Relaxed structures: R-3 ZnTiO3(10-14) on F-43m InP(110)

2 cells of ZnTiO3(10-14) on 3 of InP(110), with [20-2-1] along [1-1-2]; the film is strained by +0.5% and −3.2% in the plane and +2.2% along its normal. The learned potential PET-MAD placed the film on the substrate, for up to three pairs of terminations. DFT then relaxed up to 6 Å on each side of the interface, with the rest of the substrate held and the rest of the film rigid, and the same atoms of each slab alone.

The strained slab of R-3 ZnTiO3(10-14) alone (84 O, 28 Ti and 28 Zn atoms), relaxed in r2SCAN+rVV10:
140
Lattice="4.162 5.886 0 -8.3241 5.886 0 0 0 33.6" pbc="T T F"
O 1.227 6.355 7.269
O -2.935 9.298 7.269
O 0.43 3.672 7.939
O -3.732 6.616 7.939
O 3.729 5.842 7.958
O -0.433 8.785 7.958
Ti 1.831 4.858 8.22
Ti -2.332 7.801 8.22
Zn -0.196 1.819 8.426
Zn -4.358 4.762 8.426
Ti 0.625 7.425 8.581
Ti -3.537 10.367 8.581
Zn -1.157 4.49 8.809
O -1.082 6.415 8.774
Zn -5.319 7.433 8.809
O -5.244 9.358 8.775
O -1.942 2.593 9.006
O -6.104 5.536 9.006
O 1.419 5.752 9.756
O -2.743 8.695 9.756
O 1.034 1.763 10.016
O -3.128 4.706 10.016
O 0.225 7.943 10.659
O -3.937 10.886 10.659
O -0.597 4.082 10.797
O -4.759 7.025 10.797
Ti -2.393 3.04 11.001
Ti -6.555 5.984 11.001
Zn -0.276 6.004 11.162
Zn -4.438 8.947 11.162
Zn 2.655 5.727 11.352
Zn -1.507 8.67 11.352
Ti 0.548 2.754 11.498
Ti -3.614 5.697 11.498
O -1.233 1.759 11.72
O -5.395 4.702 11.72
O 2.108 3.745 11.817
O -2.054 6.688 11.817
O -2.851 4.062 12.507
O -7.013 7.005 12.507
O 0.897 5.938 12.781
O -3.265 8.881 12.781
O 0.107 3.318 13.454
O 3.432 5.298 13.518
O -4.055 6.261 13.454
O -0.73 8.241 13.518
Ti 1.666 4.311 13.789
Ti -2.496 7.253 13.789
Zn -0.451 1.333 13.893
Zn -4.613 4.276 13.893
Zn -1.645 4.035 14.153
Zn -5.807 6.978 14.153
Ti 0.401 6.943 14.26
Ti -3.761 9.886 14.26
O -1.366 5.956 14.533
O -5.528 8.899 14.533
O -2.203 2.049 14.597
O -6.365 4.992 14.597
O 1.187 5.314 15.282
O -2.975 8.257 15.282
O 0.725 1.309 15.54
O -3.437 4.252 15.54
O -0.046 7.515 16.228
O -4.208 10.458 16.228
O -0.884 3.609 16.292
O -5.046 6.552 16.292
Ti -2.65 2.622 16.562
Ti -6.812 5.565 16.562
Zn -0.604 5.53 16.666
Zn -4.766 8.473 16.666
Zn 2.364 5.29 16.927
Zn -1.799 8.232 16.927
Ti 0.247 2.311 17.034
Ti -3.915 5.254 17.034
O -1.519 1.324 17.307
O -5.681 4.267 17.307
O 1.806 3.304 17.37
O -2.356 6.247 17.37
O -3.128 3.625 18.056
O -7.291 6.568 18.056
O 0.572 5.506 18.314
O -3.59 8.449 18.314
O -0.2 2.884 19.002
O -4.362 5.827 19.002
O 3.125 4.864 19.066
O -1.037 7.807 19.066
Ti 1.358 3.876 19.336
Ti -2.804 6.819 19.336
Zn -0.758 0.898 19.44
Zn -4.92 3.841 19.44
Zn -1.952 3.601 19.701
Zn -6.114 6.544 19.701
Ti 0.093 6.508 19.808
Ti -4.069 9.451 19.808
O -1.673 5.522 20.081
O 1.652 7.501 20.144
O -5.835 8.465 20.081
O -2.51 10.444 20.144
O 0.88 4.879 20.83
O -3.282 7.822 20.83
O 0.447 0.87 21.082
O -3.715 3.813 21.082
O -0.343 7.074 21.78
O -4.505 10.017 21.78
O -1.165 3.173 21.873
O -5.327 6.116 21.873
Ti -2.944 2.176 22.096
Ti -7.106 5.12 22.096
Zn -0.886 5.088 22.246
Zn -5.048 8.03 22.246
Zn 2.044 4.813 22.446
Zn -2.118 7.756 22.446
Ti -0.004 1.887 22.589
Ti -4.167 4.83 22.589
O 2.36 6.736 22.803
O -1.802 9.679 22.803
O 1.535 2.87 22.93
O -2.627 5.813 22.93
O -3.429 3.171 23.572
O -7.591 6.114 23.572
O 0.347 5.066 23.841
O -3.815 8.009 23.841
O -0.457 2.333 24.594
O -4.619 5.276 24.594
O 2.852 4.406 24.824
Zn 2.904 6.328 24.783
O -1.31 7.349 24.824
Zn -1.258 9.271 24.783
Ti 1.127 3.392 25.007
Ti -3.035 6.335 25.007
Zn -2.205 3.117 25.167
Zn -6.367 6.06 25.167
Ti -0.072 5.966 25.373
Ti -4.235 8.909 25.373
O -1.963 4.984 25.634
O -6.125 7.927 25.634
O 1.327 7.153 25.665
O -2.835 10.096 25.665
O 0.545 4.465 26.322
O -3.617 7.408 26.322
